Relaxed structures from a DFT study of the reaction OMe* + H* → MeOH (ligand's removal by adsorbed hydrogen; following MeOH → OMe* + H*) on bare Rh(111)

They can include metastable forms and reference structures, such as a clean host or a free molecule. Learned potentials proposed many of the starting structures, and made any amorphous part.

A slab (CH4ORh64, net moment 1.4 μB), relaxed in r2SCAN+rVV10 with the first 32 atoms held:
70
Lattice="10.7142 0 0 -5.3571 9.2788 0 0 0 22.5" pbc="T T F"
Rh 0 1.546 6
Rh 2.679 1.546 6
Rh 5.357 1.546 6
Rh 8.036 1.546 6
Rh -1.339 3.866 6
Rh 1.339 3.866 6
Rh 4.018 3.866 6
Rh 6.696 3.866 6
Rh -2.679 6.186 6
Rh 0 6.186 6
Rh 2.679 6.186 6
Rh 5.357 6.186 6
Rh -4.018 8.506 6
Rh -1.339 8.506 6
Rh 1.339 8.506 6
Rh 4.018 8.506 6
Rh 1.339 0.773 8.187
Rh 4.018 0.773 8.187
Rh 6.696 0.773 8.187
Rh 9.375 0.773 8.187
Rh 0 3.093 8.187
Rh 2.679 3.093 8.187
Rh 5.357 3.093 8.187
Rh 8.036 3.093 8.187
Rh -1.339 5.413 8.187
Rh 1.339 5.413 8.187
Rh 4.018 5.413 8.187
Rh 6.696 5.413 8.187
Rh -2.679 7.732 8.187
Rh 0 7.732 8.187
Rh 2.679 7.732 8.187
Rh 5.357 7.732 8.187
Rh 2.68 0 10.34
Rh 8.034 0.001 10.345
Rh 10.712 0 10.34
Rh 1.34 2.317 10.338
Rh 4.02 2.316 10.329
Rh 6.698 2.32 10.332
Rh 9.372 2.318 10.337
Rh 0 4.638 10.334
Rh 5.358 4.639 10.325
Rh -1.338 6.96 10.335
Rh 1.339 6.958 10.332
Rh 4.019 6.96 10.339
Rh 6.695 6.959 10.338
Rh 5.36 0.029 10.391
Rh 2.701 4.625 10.378
Rh 8.013 4.625 10.38
Rh 0.002 1.547 12.499
Rh 2.645 1.525 12.493
Rh 8.09 1.537 12.518
Rh -1.332 3.866 12.499
Rh 1.329 3.866 12.498
Rh 3.98 3.892 12.523
Rh 6.725 3.899 12.532
Rh -2.672 6.191 12.499
Rh -0.003 6.181 12.493
Rh 2.675 6.187 12.496
Rh 5.36 6.222 12.492
Rh -4.014 8.503 12.5
Rh -1.356 8.487 12.503
Rh 1.344 8.459 12.523
Rh 4.029 8.497 12.503
Rh 5.333 1.527 12.565
H 6.725 0.714 13.479
O 5.33 3.151 13.958
C 5.331 3.144 15.383
H 4.427 2.646 15.737
H 6.216 2.607 15.733
H 5.354 4.175 15.74

A slab (CH4ORh64, net moment 1.2 μB), relaxed in r2SCAN+rVV10 with the first 32 atoms held:
70
Lattice="10.7142 0 0 -5.3571 9.2788 0 0 0 22.5" pbc="T T F"
Rh 0 1.546 6
Rh 2.679 1.546 6
Rh 5.357 1.546 6
Rh 8.036 1.546 6
Rh -1.339 3.866 6
Rh 1.339 3.866 6
Rh 4.018 3.866 6
Rh 6.696 3.866 6
Rh -2.679 6.186 6
Rh 0 6.186 6
Rh 2.679 6.186 6
Rh 5.357 6.186 6
Rh -4.018 8.506 6
Rh -1.339 8.506 6
Rh 1.339 8.506 6
Rh 4.018 8.506 6
Rh 1.339 0.773 8.187
Rh 4.018 0.773 8.187
Rh 6.696 0.773 8.187
Rh 9.375 0.773 8.187
Rh 0 3.093 8.187
Rh 2.679 3.093 8.187
Rh 5.357 3.093 8.187
Rh 8.036 3.093 8.187
Rh -1.339 5.413 8.187
Rh 1.339 5.413 8.187
Rh 4.018 5.413 8.187
Rh 6.696 5.413 8.187
Rh -2.679 7.732 8.187
Rh 0 7.732 8.187
Rh 2.679 7.732 8.187
Rh 5.357 7.732 8.187
Rh 0 0 10.339
Rh 2.68 0.001 10.34
Rh 8.034 0.001 10.339
Rh 1.342 2.316 10.338
Rh 4.019 2.317 10.328
Rh 6.695 2.317 10.328
Rh 9.372 2.316 10.338
Rh 0 4.64 10.335
Rh 5.357 4.64 10.324
Rh -1.338 6.959 10.335
Rh 1.338 6.959 10.334
Rh 4.019 6.959 10.339
Rh 6.695 6.959 10.339
Rh 5.357 0.025 10.389
Rh 2.701 4.625 10.38
Rh 8.013 4.625 10.38
Rh 0 1.547 12.499
Rh 2.636 1.533 12.491
Rh 8.078 1.532 12.491
Rh -1.332 3.864 12.499
Rh 1.332 3.864 12.499
Rh 3.988 3.887 12.527
Rh 6.726 3.886 12.527
Rh -2.673 6.189 12.498
Rh 0 6.167 12.492
Rh 2.674 6.189 12.498
Rh 5.357 6.223 12.492
Rh -4.014 8.503 12.5
Rh -1.364 8.478 12.532
Rh 1.364 8.478 12.532
Rh 4.014 8.503 12.499
Rh 5.357 1.53 12.565
H 0.001 9.262 13.513
O 5.358 3.135 13.965
C 5.363 3.129 15.39
H 4.466 2.619 15.745
H 6.255 2.605 15.738
H 5.373 4.161 15.747

A slab (CH4ORh64, net moment 1.4 μB), relaxed in r2SCAN+rVV10 with the first 32 atoms held:
70
Lattice="10.7142 0 0 -5.3571 9.2788 0 0 0 22.5" pbc="T T F"
Rh 0 1.546 6
Rh 2.679 1.546 6
Rh 5.357 1.546 6
Rh 8.036 1.546 6
Rh -1.339 3.866 6
Rh 1.339 3.866 6
Rh 4.018 3.866 6
Rh 6.696 3.866 6
Rh -2.679 6.186 6
Rh 0 6.186 6
Rh 2.679 6.186 6
Rh 5.357 6.186 6
Rh -4.018 8.506 6
Rh -1.339 8.506 6
Rh 1.339 8.506 6
Rh 4.018 8.506 6
Rh 1.339 0.773 8.187
Rh 4.018 0.773 8.187
Rh 6.696 0.773 8.187
Rh 9.375 0.773 8.187
Rh 0 3.093 8.187
Rh 2.679 3.093 8.187
Rh 5.357 3.093 8.187
Rh 8.036 3.093 8.187
Rh -1.339 5.413 8.187
Rh 1.339 5.413 8.187
Rh 4.018 5.413 8.187
Rh 6.696 5.413 8.187
Rh -2.679 7.732 8.187
Rh 0 7.732 8.187
Rh 2.679 7.732 8.187
Rh 5.357 7.732 8.187
Rh 0.001 -0.001 10.338
Rh 2.679 0.001 10.325
Rh 5.358 0.004 10.329
Rh 8.034 0.001 10.339
Rh -1.341 2.32 10.336
Rh 4.017 2.322 10.332
Rh -2.678 4.64 10.332
Rh 0.001 4.64 10.334
Rh 2.681 4.638 10.337
Rh 5.356 4.637 10.346
Rh -4.019 6.96 10.34
Rh 1.341 6.961 10.339
Rh 4.019 6.958 10.34
Rh 1.363 2.307 10.38
Rh 6.67 2.308 10.391
Rh -1.337 6.985 10.378
Rh -0.008 1.549 12.499
Rh 8.059 1.541 12.503
Rh 2.635 1.555 12.532
Rh -1.334 3.865 12.494
Rh 1.336 3.872 12.499
Rh 3.998 3.918 12.519
Rh 6.734 3.893 12.523
Rh -2.677 6.182 12.496
Rh 0.006 6.177 12.498
Rh 2.677 6.187 12.499
Rh 5.36 6.2 12.503
Rh -4.051 8.489 12.493
Rh -1.343 8.46 12.524
Rh 1.375 8.487 12.494
Rh 4.018 8.509 12.5
Rh 5.386 1.535 12.564
H 5.391 3.15 13.479
O 3.981 0.719 13.959
C 3.994 0.715 15.384
H 3.095 0.209 15.744
H 4.884 0.187 15.731
H 4.01 1.748 15.739

A slab (CH4ORh64, net moment 1.4 μB), relaxed in r2SCAN+rVV10 with the first 32 atoms held:
70
Lattice="10.7142 0 0 -5.3571 9.2788 0 0 0 22.5" pbc="T T F"
Rh 0 1.546 6
Rh 2.679 1.546 6
Rh 5.357 1.546 6
Rh 8.036 1.546 6
Rh -1.339 3.866 6
Rh 1.339 3.866 6
Rh 4.018 3.866 6
Rh 6.696 3.866 6
Rh -2.679 6.186 6
Rh 0 6.186 6
Rh 2.679 6.186 6
Rh 5.357 6.186 6
Rh -4.018 8.506 6
Rh -1.339 8.506 6
Rh 1.339 8.506 6
Rh 4.018 8.506 6
Rh 1.339 0.773 8.187
Rh 4.018 0.773 8.187
Rh 6.696 0.773 8.187
Rh 9.375 0.773 8.187
Rh 0 3.093 8.187
Rh 2.679 3.093 8.187
Rh 5.357 3.093 8.187
Rh 8.036 3.093 8.187
Rh -1.339 5.413 8.187
Rh 1.339 5.413 8.187
Rh 4.018 5.413 8.187
Rh 6.696 5.413 8.187
Rh -2.679 7.732 8.187
Rh 0 7.732 8.187
Rh 2.679 7.732 8.187
Rh 5.357 7.732 8.187
Rh 0 0.001 10.338
Rh 5.358 0.003 10.337
Rh 8.035 0.002 10.34
Rh -1.339 2.318 10.339
Rh 1.34 2.319 10.324
Rh 4.019 2.317 10.332
Rh 6.694 2.32 10.345
Rh -2.678 4.64 10.332
Rh 2.682 4.639 10.329
Rh -1.339 6.959 10.334
Rh 1.342 6.959 10.339
Rh 4.018 6.957 10.34
Rh 6.696 6.957 10.336
Rh 2.68 0.026 10.38
Rh 0.024 4.628 10.378
Rh 5.334 4.622 10.39
Rh -0.031 1.526 12.492
Rh 2.664 1.505 12.532
Rh 5.392 1.503 12.52
Rh 8.049 1.542 12.503
Rh -1.342 3.869 12.496
Rh 1.298 3.886 12.523
Rh 6.739 3.885 12.523
Rh -2.677 6.191 12.494
Rh -0.005 6.195 12.498
Rh 2.68 6.226 12.494
Rh 5.364 6.209 12.504
Rh -4.02 8.497 12.499
Rh -1.336 8.499 12.498
Rh 1.339 8.503 12.499
Rh 4.021 8.504 12.5
Rh 4.022 3.897 12.565
H 5.422 3.092 13.478
O 2.613 3.087 13.959
C 2.615 3.085 15.384
H 1.731 2.552 15.739
H 3.519 2.582 15.734
H 2.599 4.116 15.742
